Relaxed surfaces of Mo3C2 (R-3c)

Miller indices refer to the conventional cell with roughly a = 5.2 Å, c = 15.2 Å. A slab's termination, or an adsorbate's site, needn't be the most stable one. Unless it was free, the lattice is the bulk crystal's, which may come from another functional.

A (01-12) slab (8 C and 12 Mo atoms), relaxed in RPBE:
20
Lattice="5.2017 0 0 0 5.9086 0 0 0 20.9599" pbc="T T F"
Mo 1.603 1.126 7.52
Mo 0.998 4.08 7.52
C 5.054 2.242 7.651
C 2.749 5.196 7.651
Mo 4.288 0.453 8.526
Mo 3.515 3.408 8.526
C 2.603 1.603 9.222
C 5.2 4.557 9.222
Mo 0.872 2.628 9.808
Mo 1.729 5.582 9.808
Mo 3.472 1.655 11.152
Mo 4.33 4.61 11.152
C 0.002 2.68 11.738
C 2.599 5.635 11.738
Mo 0.914 0.876 12.434
Mo 1.687 3.83 12.434
C 2.453 2.042 13.309
C 0.148 4.996 13.309
Mo 3.598 0.203 13.44
Mo 4.204 3.158 13.44

A (01-12) slab with H added as an adsorbate (8 C, 1 H and 12 Mo atoms), relaxed in RPBE with the first 10 atoms held:
21
Lattice="5.2017 0 0 0 5.9086 0 0 0 20.9599" pbc="T T F"
Mo 1.603 1.126 6.27
Mo 0.998 4.08 6.27
C 5.054 2.242 6.401
C 2.749 5.196 6.401
Mo 4.288 0.453 7.276
Mo 3.515 3.408 7.276
C 2.603 1.603 7.972
C 5.2 4.557 7.972
Mo 0.872 2.628 8.558
Mo 1.729 5.582 8.558
Mo 3.471 1.663 9.895
Mo 4.324 4.623 9.895
C 0.001 2.702 10.492
C 2.59 5.627 10.489
Mo 0.902 0.897 11.164
Mo 1.657 3.848 11.228
C 2.459 2.019 12
C 0.109 5.023 12.034
Mo 3.578 0.21 12.215
Mo 4.18 3.156 12.207
H 2.846 4.442 12.861

A (01-12) slab with H added as an adsorbate (8 C, 1 H and 12 Mo atoms), relaxed in RPBE with the first 10 atoms held:
21
Lattice="5.2017 0 0 0 5.9086 0 0 0 20.9599" pbc="T T F"
Mo 1.603 1.126 6.27
Mo 0.998 4.08 6.27
C 5.054 2.242 6.401
C 2.749 5.196 6.401
Mo 4.288 0.453 7.276
Mo 3.515 3.408 7.276
C 2.603 1.603 7.972
C 5.2 4.557 7.972
Mo 0.872 2.628 8.558
Mo 1.729 5.582 8.558
Mo 4.246 4.562 9.827
Mo 3.488 1.644 9.903
C 0.022 2.695 10.51
C 2.565 5.612 10.484
Mo 0.909 0.836 11.222
Mo 1.698 3.811 11.283
Mo 3.672 0.135 12.134
C 2.494 1.975 12.085
Mo 4.211 3.208 12.187
C 0.338 4.958 12.617
H 0.662 5.06 13.676

A (01-12) slab with OH added as an adsorbate (8 C, 1 H, 12 Mo and 1 O atoms), relaxed in RPBE with the first 10 atoms held:
22
Lattice="5.2017 0 0 0 5.9086 0 0 0 20.9599" pbc="T T F"
Mo 1.603 1.126 6.27
Mo 0.998 4.08 6.27
C 5.054 2.242 6.401
C 2.749 5.196 6.401
Mo 4.288 0.453 7.276
Mo 3.515 3.408 7.276
C 2.603 1.603 7.972
C 5.2 4.557 7.972
Mo 0.872 2.628 8.558
Mo 1.729 5.582 8.558
Mo 3.45 1.705 9.907
Mo 4.324 4.625 9.908
C 5.179 2.701 10.475
C 2.613 5.677 10.487
Mo 1.671 3.846 11.122
Mo 0.913 0.931 11.158
C 2.499 2.031 12.03
C 0.19 5.042 11.965
Mo 3.586 0.058 12.266
Mo 4.148 3.229 12.275
O 3.583 4.525 13.94
H 2.713 4.316 14.319

A (01-12) slab with OH added as an adsorbate (8 C, 1 H, 12 Mo and 1 O atoms), relaxed in RPBE with the first 10 atoms held:
22
Lattice="5.2017 0 0 0 5.9086 0 0 0 20.9599" pbc="T T F"
Mo 1.603 1.126 6.27
Mo 0.998 4.08 6.27
C 5.054 2.242 6.401
C 2.749 5.196 6.401
Mo 4.288 0.453 7.276
Mo 3.515 3.408 7.276
C 2.603 1.603 7.972
C 5.2 4.557 7.972
Mo 0.872 2.628 8.558
Mo 1.729 5.582 8.558
Mo 3.452 1.662 9.912
Mo 4.338 4.662 9.905
C 5.192 2.711 10.471
C 2.613 5.675 10.497
Mo 0.914 0.901 11.147
Mo 1.678 3.872 11.154
C 2.443 2.08 12.008
C 0.093 5.04 12.005
Mo 4.191 3.172 12.167
Mo 3.567 0.202 12.354
O 3.236 0.162 14.269
H 2.565 0.748 14.658

A (12-38) slab (36 C and 54 Mo atoms), relaxed in r2SCAN:
90
Lattice="7.8223 0 0 1.0121 11.8351 0 0 0 25.8616" pbc="T T F"
C 5.588 0.952 7.486
Mo 3.617 1.604 7.516
C 1.568 1.093 7.554
Mo 6.305 2.937 7.979
C 8.003 10.105 7.987
C 4.043 10.074 8.126
Mo 5.954 10.85 8.057
Mo 7.629 0.288 8.189
Mo 7.503 8.155 8.373
C 2.162 4.587 8.637
C 5.951 4.793 8.701
Mo 8.027 5.303 8.703
Mo 2.129 9.565 8.678
Mo 1.389 2.653 9.003
Mo 2.858 6.532 9.08
Mo 4.089 3.953 9.301
Mo 3.494 11.809 9.284
C 3.41 1.984 9.467
C 7.293 1.98 9.451
Mo 5.297 1.127 9.719
Mo 4.683 8.966 9.828
C 6.596 8.21 10.116
Mo 5.758 6.252 10.163
C 2.684 8.274 10.165
Mo 7.43 10.282 10.221
Mo 6.902 3.666 10.619
C 3.856 5.619 10.651
C 7.785 5.594 10.691
Mo 0.778 7.528 10.675
Mo 0.212 0.817 11.042
Mo 1.868 4.842 10.972
C 2.149 0.077 11.372
C 6.01 0.098 11.431
Mo 2.962 2.045 11.482
Mo 2.398 9.973 11.45
Mo 3.499 7.29 11.865
C 4.406 9.275 11.938
C 8.341 9.267 11.98
Mo 5.115 11.246 11.957
Mo 4.552 4.53 12.327
Mo 6.338 8.545 12.255
C 2.568 3.726 12.632
Mo 5.805 1.758 12.733
C 6.456 3.74 12.655
Mo 7.338 5.716 12.745
Mo 0.636 3.074 13.129
Mo 7.938 10.951 13.117
C 3.873 1.106 13.23
C 7.808 1.092 13.207
Mo 1.89 0.302 13.534
Mo 1.116 8.122 13.607
Mo 2.338 5.421 13.905
C 3.048 7.391 13.924
C 6.935 7.399 13.881
Mo 3.954 9.377 13.996
Mo 3.48 2.787 14.379
C 0.431 4.734 14.431
Mo 5.055 6.694 14.411
C 4.293 4.755 14.49
Mo 6.229 4.015 14.819
Mo 5.585 11.824 14.89
Mo 7.361 1.166 15.243
Mo 6.676 9.139 15.187
C 3.597 11.048 15.21
C 7.49 11.072 15.17
Mo 7.846 6.385 15.64
C 4.769 8.393 15.697
C 0.857 8.457 15.745
Mo 1.696 10.415 15.699
Mo 2.77 7.701 16.033
Mo 1.144 3.705 16.142
C 3.032 2.848 16.395
C 6.971 2.851 16.41
Mo 2.352 0.879 16.56
Mo 3.96 4.857 16.578
Mo 4.596 10.135 16.782
Mo 5.052 2.178 16.858
C 0.49 0.039 17.16
C 4.279 0.244 17.224
Mo 5.324 7.102 17.184
Mo 7.249 11.364 17.159
Mo 7.773 8.512 17.488
Mo 6.635 4.544 17.673
C 3.41 6.593 17.736
Mo 1.499 5.816 17.805
Mo 7.959 1.895 17.882
C 7.273 6.562 17.875
Mo 2.824 3.228 18.345
C 4.874 3.739 18.308
C 0.853 3.88 18.375

A (11-26) slab (24 C and 36 Mo atoms), relaxed in r2SCAN:
60
Lattice="7.8223 0 0 -3.4051 8.2651 0 0 0 24.2604" pbc="T T F"
C 5.497 0.705 7.387
C 1.551 0.77 7.479
Mo 3.513 1.452 7.516
C 3.561 6.247 7.461
Mo 3.018 4.276 7.57
C -0.408 6.197 7.614
Mo 1.499 6.963 7.657
Mo 4.194 8.201 7.985
Mo 6.285 2.527 8.099
Mo 5.511 5.582 8.08
Mo 1.344 2.121 9.122
Mo -0.971 7.693 9.097
Mo 0.244 4.884 9.155
C 2.142 4.066 9.315
C 6.073 4.122 9.383
C -0.549 1.401 9.511
C 3.365 1.363 9.519
Mo 5.253 0.527 9.607
Mo 4.156 3.289 9.719
Mo 3.003 6.064 9.706
Mo 0.159 0.026 10.929
Mo -0.927 2.904 10.919
Mo -2.04 5.584 10.914
C -1.301 7.518 11.158
C 2.572 7.507 11.152
C -0.021 4.817 11.312
C 3.892 4.803 11.308
Mo 1.915 4.008 11.501
Mo 2.954 1.194 11.564
Mo 0.664 6.772 11.606
Mo 5.778 0.716 12.655
Mo 3.487 6.294 12.697
Mo 4.526 3.48 12.76
C 6.462 2.671 12.948
C 2.55 2.685 12.952
C 0.464 8.246 13.108
C 4.337 8.235 13.102
Mo 0.659 1.903 13.346
Mo -0.454 4.584 13.342
Mo -1.54 7.462 13.331
Mo 2.286 4.199 14.541
Mo 3.439 1.424 14.554
C -0.832 6.087 14.749
C 3.077 6.125 14.742
Mo 1.188 6.961 14.653
C 0.368 3.365 14.877
C 4.299 3.421 14.945
Mo 6.198 2.604 15.105
Mo 5.098 5.367 15.138
Mo 4.007 8.06 15.163
Mo 0.93 1.906 16.18
Mo 0.156 4.96 16.161
Mo -1.157 7.552 16.275
Mo 4.942 0.524 16.603
C 6.85 1.291 16.646
Mo 3.424 3.212 16.691
Mo 2.928 6.035 16.744
C 2.88 1.241 16.8
C 4.89 6.718 16.781
C 0.944 6.783 16.873

A (10-14) slab (16 C and 24 Mo atoms), relaxed in r2SCAN:
40
Lattice="5.161 0 0 0 7.8223 0 0 0 26.1607" pbc="T T F"
Mo 3.548 2.006 7.593
C 0.16 1.283 8.063
C 5.137 5.294 8.235
Mo 0.642 3.395 8.509
Mo 4.413 7.183 8.47
C 2.587 2.815 9.083
C 2.582 6.599 9.094
Mo 1.736 0.651 9.257
Mo 3.455 4.677 9.386
Mo 4.3 1.842 10.168
Mo 0.878 5.812 10.189
Mo 1.679 3.056 11.055
Mo 3.44 6.966 11.114
C 2.558 1.028 11.22
C 2.552 4.939 11.302
C 5.15 2.348 12.024
Mo 0.792 0.361 12.093
C 0.022 6.228 12.051
Mo 4.34 4.268 12.154
Mo 3.498 1.459 13.034
Mo 1.663 5.351 13.126
Mo 0.821 2.542 14.006
C 5.139 0.582 14.11
C 0.011 4.462 14.136
Mo 4.369 6.449 14.067
C 2.608 1.871 14.858
C 2.603 5.782 14.94
Mo 1.721 7.666 15.046
Mo 3.482 3.754 15.105
Mo 4.283 0.998 15.972
Mo 0.861 4.968 15.992
Mo 1.706 2.133 16.775
Mo 3.425 6.159 16.904
C 2.579 0.211 17.067
C 2.574 3.995 17.078
Mo 4.519 3.415 17.652
Mo 0.748 7.45 17.691
C 0.024 1.516 17.926
C 5.001 5.527 18.097
Mo 1.613 4.804 18.568

A (22-43) slab (36 C and 54 Mo atoms), relaxed in r2SCAN:
90
Lattice="8.9391 0 0 1.4898 10.4572 0 0 0 25.7793" pbc="T T F"
C 7.451 1.971 7.528
Mo 2.961 5.541 7.6
Mo 5.907 5.553 7.607
C 1.465 4.103 7.653
C 4.479 4.075 7.693
Mo 9.033 5.71 7.666
C 7.38 6.737 8.358
C 1.524 6.971 8.355
Mo 5.858 2.741 8.455
Mo 8.968 2.822 8.494
Mo 2.962 2.894 8.489
Mo 7.417 0.367 8.712
Mo 1.607 0.18 8.876
Mo 4.505 0.216 8.883
C 4.473 9.065 8.947
C 7.519 9.305 9.042
Mo 8.881 7.807 9.523
Mo 2.999 7.695 9.622
Mo 6.022 7.795 9.553
C 8.947 1.099 9.82
Mo 1.515 5.073 9.793
Mo 4.549 5.055 9.755
Mo 7.399 5.129 9.84
C 2.956 1.288 9.858
C 5.974 3.543 10.343
C 8.921 3.78 10.414
Mo 1.447 2.267 10.884
C 3.025 5.957 10.94
Mo 4.487 2.158 10.978
Mo 7.487 2.199 10.975
C 5.966 6.224 10.985
Mo 4.464 9.927 11.076
Mo 7.48 9.975 11.122
Mo 1.454 9.93 11.168
C 8.938 8.433 11.566
C 2.972 8.602 11.664
Mo 1.526 7.096 12.003
Mo 4.43 7.082 12.111
Mo 7.422 7.131 12.163
C 4.463 0.388 12.268
C 7.467 0.593 12.316
Mo 5.963 4.457 12.303
Mo 8.971 4.431 12.43
Mo 2.948 4.45 12.43
C 1.486 2.894 12.878
C 4.473 3.106 12.901
Mo 3.012 1.549 13.35
Mo 5.928 1.569 13.349
Mo 8.935 1.542 13.477
C 7.432 5.406 13.463
C 1.496 5.612 13.511
Mo 8.966 9.327 13.616
Mo 3.02 9.375 13.668
Mo 5.923 9.361 13.776
C 4.477 7.855 14.116
C 7.451 8.024 14.213
Mo 5.995 6.527 14.611
Mo 2.985 6.53 14.704
Mo 8.908 6.482 14.657
C 2.934 0.043 14.839
Mo 1.472 3.842 14.801
Mo 7.411 3.801 14.805
C 1.483 10.233 14.795
Mo 4.513 3.733 14.895
C 5.977 2.22 15.365
C 8.924 2.457 15.436
Mo 7.5 0.871 15.94
C 3.003 4.712 15.921
Mo 1.41 0.944 16.024
Mo 4.444 0.927 15.986
C 5.951 4.901 15.959
Mo 1.427 8.662 16.226
Mo 4.451 8.762 16.157
Mo 7.508 8.65 16.257
C 8.869 7.152 16.738
C 2.976 7.392 16.833
Mo 1.454 5.784 16.896
Mo 4.352 5.819 16.904
Mo 7.481 5.633 17.067
Mo 2.997 3.106 17.29
Mo 5.93 3.178 17.286
Mo 9.041 3.259 17.325
C 5.925 9.486 17.424
C 9.008 9.72 17.421
Mo 5.866 0.29 18.113
C 1.48 1.925 18.087
C 4.494 1.896 18.126
Mo 8.992 0.447 18.172
Mo 2.998 0.459 18.179
C 7.448 4.028 18.251

A (10-17) slab (24 C and 36 Mo atoms), relaxed in r2SCAN:
60
Lattice="5.161 0 0 -2.5805 11.5946 0 0 0 26.7543" pbc="T T F"
C 0.008 0.748 7.561
Mo 1.82 10.545 7.96
C 2.539 8.661 8.151
Mo 0.894 5.402 8.315
Mo 1.698 0.411 8.59
C -0.038 10.169 8.651
Mo 3.244 6.968 8.895
C 2.685 4.913 8.961
Mo 4.318 1.725 9.069
Mo 0.835 8.372 9.421
C -0.012 6.479 9.658
Mo 1.798 3.217 9.803
Mo -1.748 9.648 9.926
C 2.596 1.272 10.253
Mo -0.918 4.529 10.27
Mo 0.867 10.977 10.58
C -0.003 2.706 10.689
Mo 1.683 5.871 10.919
Mo 0.781 0.777 11.246
C -0.023 9.076 11.246
Mo -0.903 7.199 11.49
C 2.595 10.49 11.679
Mo 3.502 2.175 11.926
C -0.033 5.296 12.154
Mo 1.737 8.647 12.262
Mo 0.871 3.427 12.506
C 2.561 6.753 12.614
Mo -0.902 9.957 12.926
C 0.003 1.517 13.147
Mo 3.383 4.869 13.201
C 2.577 2.969 13.607
Mo 1.778 11.211 13.553
Mo 0.902 6.124 13.828
C 2.6 9.327 14.141
Mo 1.71 1.059 14.248
Mo 3.424 7.434 14.492
C 0.033 10.784 14.6
Mo 4.239 2.311 14.829
C 2.566 5.591 15.075
Mo 0.903 8.881 15.264
Mo 1.799 3.709 15.508
C 0.023 7.004 15.509
Mo -1.683 10.21 15.835
C 2.583 1.78 16.066
Mo -0.867 5.103 16.174
C -0.015 3.214 16.501
Mo 0.918 11.551 16.484
Mo 1.748 6.433 16.828
Mo 0.782 1.269 16.951
C 0.012 9.602 17.096
Mo -0.835 7.708 17.334
Mo 3.423 2.761 17.685
C 2.476 11.167 17.794
Mo 1.917 9.113 17.859
C 0.038 5.912 18.104
Mo 0.883 4.075 18.164
Mo -0.894 10.679 18.439
C 2.622 7.42 18.603
Mo 3.341 5.536 18.795
C 2.572 3.738 19.194

A (21-34) slab (28 C and 42 Mo atoms), relaxed in r2SCAN:
70
Lattice="5.8781 0 0 -1.3468 12.8809 0 0 0 25.8117" pbc="T T F"
C 1.431 9.835 7.497
C 1.56 0.382 7.589
Mo 4.16 12.633 7.989
Mo 2.95 1.728 8.091
Mo 3.167 9.431 8.426
Mo 1.209 11.621 8.358
C 4.462 7.756 8.583
C 4.921 1.478 8.722
Mo 0.403 8.737 8.802
Mo 2.644 6.715 9.012
C 3.742 4.853 9.071
C 3.139 11.355 9.224
Mo 1.897 3.855 9.414
Mo -0.446 6.027 9.35
Mo 1.089 1.032 9.668
Mo 4.776 3.211 9.87
Mo 3.934 0.31 10.292
Mo -1.01 10.993 10.307
C 1.379 5.699 10.358
C 0.723 12.18 10.393
C 0.835 2.81 10.811
Mo 4.116 8.23 10.777
C 0.161 9.246 10.773
Mo 1.955 10.384 10.827
Mo 3.332 5.385 11.296
Mo 1.185 7.515 11.382
Mo 0.37 4.674 11.823
Mo 2.599 2.512 11.939
C 4.339 3.648 11.909
C 3.711 10.091 11.91
C 3.788 0.736 12.341
Mo 5.537 1.9 12.329
C 3.136 7.19 12.341
Mo 0.527 12.601 12.417
Mo -0.258 9.766 12.828
Mo 3.442 11.86 12.984
Mo 2.658 9.025 13.395
C 1.395 1.555 13.471
Mo 4.872 6.845 13.483
C 0.743 8.01 13.471
C 0.192 5.098 13.902
Mo 1.932 6.233 13.873
C -0.526 11.535 13.901
Mo 4.162 4.071 13.988
Mo 3.346 1.23 14.43
Mo 1.199 3.36 14.516
Mo 0.416 0.515 15.034
C 3.696 5.935 15.001
Mo 1.23 11.242 14.985
C 3.024 12.38 15.039
C 2.462 9.446 15.419
C 3.153 3.046 15.454
Mo 0.598 8.435 15.52
Mo 4.194 10.633 15.504
Mo -0.245 5.534 15.941
Mo 3.443 7.713 16.143
Mo 2.634 4.89 16.398
Mo 4.978 2.718 16.461
C 0.046 10.271 16.588
C 0.789 3.893 16.741
Mo 1.888 2.03 16.799
Mo 4.128 0.008 17.01
C -0.39 7.267 17.09
C 0.069 0.989 17.228
Mo 0.018 12.195 17.385
Mo 1.976 10.005 17.454
Mo 1.581 7.017 17.721
Mo 4.903 8.993 17.823
C 2.971 8.363 18.222
C 1.753 11.791 18.315

A (2 0 -2 11) slab (36 C and 54 Mo atoms), relaxed in r2SCAN with the first 36 atoms held:
90
Lattice="5.161 0 0 -2.5805 19.2684 0 0 0 26.3386" pbc="T T F"
Mo 0.833 8.375 11.233
C 2.58 1.21 11.398
C 0 6.458 11.409
Mo 1.665 13.468 11.404
Mo 0.833 18.562 11.574
Mo 4.328 4.508 11.821
C 0 2.592 11.997
Mo 3.496 9.602 11.991
C 0 16.611 11.986
Mo -0.833 14.695 12.162
Mo 0.833 0.642 12.408
Mo 1.665 5.735 12.579
C 0 12.745 12.574
C 2.58 17.993 12.584
Mo 0.833 10.828 12.75
Mo 1.748 16.043 12.996
Mo 3.496 1.868 13.167
C 0 8.878 13.161
C 2.58 14.127 13.172
Mo -0.833 6.961 13.337
Mo 3.413 12.176 13.584
C 0 5.011 13.749
C 2.58 10.26 13.76
Mo -0.915 17.27 13.754
Mo 0.833 3.095 13.925
Mo 1.748 8.31 14.171
C 0 1.145 14.337
C 2.58 6.393 14.347
Mo 0.915 13.403 14.342
Mo 1.748 18.496 14.513
Mo 3.413 4.443 14.759
C 2.58 2.526 14.935
Mo -0.915 9.536 14.93
C 2.58 16.546 14.924
Mo -1.748 14.63 15.1
Mo 1.748 0.576 15.347
Mo 3.273 1.124 7.595
C -0.026 4.912 8.112
C 0.022 1.145 8.163
Mo -0.972 17.345 8.152
Mo 0.73 3.088 8.358
Mo 0.928 13.277 8.761
C 2.474 16.533 8.768
C 2.642 2.587 8.864
Mo 1.822 18.568 8.888
Mo 3.446 4.442 9.072
Mo -1.018 9.603 9.304
C 2.734 12.725 9.315
Mo -1.848 14.752 9.441
Mo 1.564 0.572 9.498
Mo 0.852 5.71 9.71
C -0.035 17.964 9.727
C 2.461 8.901 10.023
Mo 1.84 10.961 10.032
Mo 0.863 16.047 10.014
Mo 4.284 1.936 10.205
C -0.003 14.161 10.24
Mo 3.353 7.108 10.592
Mo -0.903 12.206 10.618
C 2.562 5.106 10.81
C -0.012 10.31 10.817
Mo -1.704 17.211 10.843
Mo 1.714 3.165 10.953
Mo 0.879 5.63 15.543
C 2.598 12.655 15.519
C -0.015 17.95 15.482
Mo 1.728 10.779 15.659
Mo 0.845 15.977 15.915
Mo 4.289 1.806 16.127
C 0.007 14.045 16.142
Mo 3.347 6.968 16.196
C 2.561 8.864 16.172
Mo -0.748 12.056 16.344
Mo -1.738 17.245 16.712
Mo 1.799 3.114 16.783
C 2.575 5.015 16.76
Mo 0.673 8.347 16.753
C 0.005 10.271 16.785
Mo 1.779 13.563 17.195
C 2.589 1.184 17.344
Mo 4.471 4.561 17.342
C -0.069 6.538 17.309
Mo 0.782 18.544 17.334
Mo -0.868 14.823 17.833
Mo 0.682 0.748 17.925
C 0.054 2.739 17.885
C -0.026 16.652 17.956
C 2.531 18.212 18.469
Mo 1.849 16.262 18.563
C 2.576 14.411 18.8
